Relaxed structures from a DFT study of gaseous RuF2Cl; name: chlorodifluororuthenium

They can include metastable forms and fragments. An ion may have rearranged or come apart. Learned potentials proposed many of the starting structures.

The neutral form of RuF2Cl (1 Cl, 2 F and 1 Ru atoms, quartet), relaxed in ωB97X-D3(BJ):
4
pbc="F F F"
Ru -0.271 -0.283 0.094
F 0.85 -1.74 0.219
F -1.793 0.755 0.113
Cl 1.215 1.268 -0.426

The cation of RuF2Cl (1 Cl, 2 F and 1 Ru atoms, charge +1, quintet), relaxed in ωB97X-D3(BJ):
4
pbc="F F F"
Ru -0.339 0.009 -0.13
F -0.683 -1.756 -0.261
F -0.608 1.789 -0.231
Cl 1.63 -0.042 0.622

The anion of RuF2Cl (1 Cl, 2 F and 1 Ru atoms, charge -1, quintet), relaxed in ωB97X-D3(BJ):
4
pbc="F F F"
Ru -0.063 -0.068 -0.003
F 0.527 -1.976 0.02
F -2.009 0.372 -0.088
Cl 1.546 1.672 0.071
